Relaxed point defects in Sr2Mo3O8 (R3m)

Each is one defect in a periodic cell, named by the atoms that it adds and removes. Nearby atoms may have rearranged, and its site needn't be the most stable one. Unless it was free, the lattice is the bulk crystal's, which may come from another functional.

Mo in place of one Sr atom (Mo19O48Sr11, charge +2, atomic moments summing to 1.8 μB), loosely relaxed in r2SCAN:
78
Lattice="-2.9271 -8.4499 5.8403 -8.7814 1.69 5.8403 -8.7814 -1.69 -5.8403" pbc="T T T"
Mo -8.763 -1.697 -3.316
O -9.967 -0.998 -1.592
O -8.766 -3.169 -1.488
O -7.495 -0.961 -1.49
O -10.361 -6.036 -1.226
O -13.334 -0.867 -1.236
O -4.234 -0.88 -1.224
O -11.735 -3.395 -1.055
O -5.823 -3.394 -1.038
Mo -10.079 -2.452 -0.132
Mo -7.465 -2.454 -0.112
Mo -8.764 -0.17 -0.124
Mo -11.715 -5.256 0.003
Mo -13.319 -2.442 0.011
Mo -4.235 -2.449 0.012
Mo -12.999 -7.497 0.083
Mo -10.432 -7.49 0.083
Mo -15.893 -2.449 0.073
Mo -14.604 -0.214 0.068
Mo -2.938 -0.209 0.082
O -11.661 -1.767 0.945
O -10.305 -4.126 0.967
O -7.245 -4.134 1.004
O -5.893 -1.778 0.976
O -14.609 -6.899 1.131
O -8.81 -6.902 1.12
O -4.518 -4.155 1.071
O -16.216 -4.108 1.135
O -13.04 -4.141 1.056
O -13.1 -9.332 1.272
O -8.789 -1.686 1.316
O -10.379 -9.278 1.37
O -17.645 -1.58 1.37
O -11.703 -6.66 1.502
O -14.541 -1.726 1.5
O -3.02 -1.732 1.505
Sr -14.619 -5.058 2.629
Sr -2.957 -5.114 2.624
Sr -8.779 -5.042 2.596
Sr -11.676 -0.002 2.6
Sr -5.891 0.011 2.59
Sr -11.686 -3.36 3.006
Sr -5.86 -3.354 3.011
Sr -14.642 -8.454 3.056
Sr -8.745 -8.42 3.08
Sr -17.585 -3.425 3.075
O -14.663 -6.651 4.63
O -8.742 -6.608 4.624
O -16.01 -4.308 4.634
O -13.267 -4.286 4.612
O -4.313 -4.326 4.628
O -10.127 -4.249 4.625
O -11.667 -1.561 4.618
O -5.905 -1.549 4.619
O -2.932 -6.689 4.708
O -7.393 -4.253 4.653
O -10.317 0.798 4.707
O -7.265 0.815 4.735
O -11.689 -6.732 4.8
O -5.803 -6.781 4.95
O -17.613 -6.793 4.953
O -8.771 -1.62 4.953
Mo -13.33 -5.828 5.849
Mo -15.944 -5.826 5.885
Mo -10.077 -5.805 5.851
Mo -7.466 -5.804 5.89
Mo -14.632 -3.574 5.853
Mo -8.779 -3.552 5.891
Mo -10.449 -0.75 5.926
O -13.065 -7.607 6.814
O -10.353 -7.596 6.82
O -11.704 -5.241 6.926
O -16.249 -7.563 6.97
O -7.185 -7.549 6.961
O -10.144 -2.446 6.967
O -14.63 -5.079 7.323
O -8.786 -5.07 7.332
Sr -11.717 -6.796 8.892

Mo in place of one Sr atom (Mo19O48Sr11, charge +3, atomic moments summing to 0.9 μB), loosely relaxed in r2SCAN:
78
Lattice="-2.9271 -8.4499 5.8403 -8.7814 1.69 5.8403 -8.7814 -1.69 -5.8403" pbc="T T T"
Mo -8.781 -1.684 -3.299
O -8.782 -3.108 -1.6
O -10 -0.973 -1.604
O -7.559 -0.987 -1.611
O -10.361 -6.057 -1.238
O -13.351 -0.868 -1.236
O -4.219 -0.881 -1.237
O -11.732 -3.388 -1.074
O -5.834 -3.401 -1.058
Mo -7.468 -2.457 -0.161
Mo -10.087 -2.44 -0.169
Mo -8.773 -0.153 -0.152
Mo -11.703 -5.233 -0.001
Mo -4.256 -2.464 0.009
Mo -13.31 -2.441 0.005
Mo -13.004 -7.452 0.069
Mo -10.425 -7.467 0.076
Mo -15.879 -2.461 0.077
Mo -14.602 -0.222 0.08
Mo -2.971 -0.227 0.071
O -10.295 -4.127 0.935
O -11.652 -1.772 0.939
O -5.909 -1.766 0.935
O -13.037 -4.144 1.039
O -7.261 -4.121 0.974
O -14.597 -6.909 1.138
O -8.824 -6.911 1.13
O -4.528 -4.151 1.064
O -16.213 -4.111 1.14
O -8.779 -1.688 1.268
O -13.052 -9.352 1.474
O -10.364 -9.352 1.465
O -11.705 -6.627 1.49
O -14.517 -1.749 1.498
O -3.05 -1.749 1.493
O -17.56 -1.552 1.488
Sr -14.607 -5.053 2.631
Sr -2.964 -5.121 2.611
Sr -8.777 -5.03 2.589
Sr -11.66 -0.007 2.587
Sr -5.903 0.005 2.579
Sr -11.683 -3.371 2.999
Sr -5.872 -3.344 2.995
Sr -14.696 -8.424 3.083
Sr -8.728 -8.41 3.091
Sr -17.576 -3.448 3.087
O -14.66 -6.644 4.644
O -8.737 -6.601 4.623
O -16.015 -4.32 4.638
O -13.269 -4.284 4.622
O -4.314 -4.33 4.615
O -10.121 -4.243 4.631
O -11.657 -1.563 4.614
O -5.905 -1.548 4.613
O -7.384 -4.251 4.658
O -11.694 -6.723 4.794
O -2.939 -6.714 4.758
O -10.291 0.809 4.765
O -7.275 0.814 4.765
O -17.619 -6.795 4.968
O -5.79 -6.788 4.966
O -8.773 -1.618 4.965
Mo -15.94 -5.829 5.897
Mo -13.331 -5.822 5.859
Mo -10.076 -5.804 5.852
Mo -7.466 -5.801 5.889
Mo -14.645 -3.58 5.852
Mo -8.769 -3.555 5.893
Mo -10.467 -0.778 5.918
O -13.052 -7.611 6.813
O -10.345 -7.601 6.792
O -11.699 -5.249 6.93
O -16.25 -7.565 6.979
O -7.171 -7.558 6.964
O -10.139 -2.433 6.978
O -14.633 -5.072 7.334
O -8.78 -5.075 7.333
Sr -11.708 -6.803 8.9
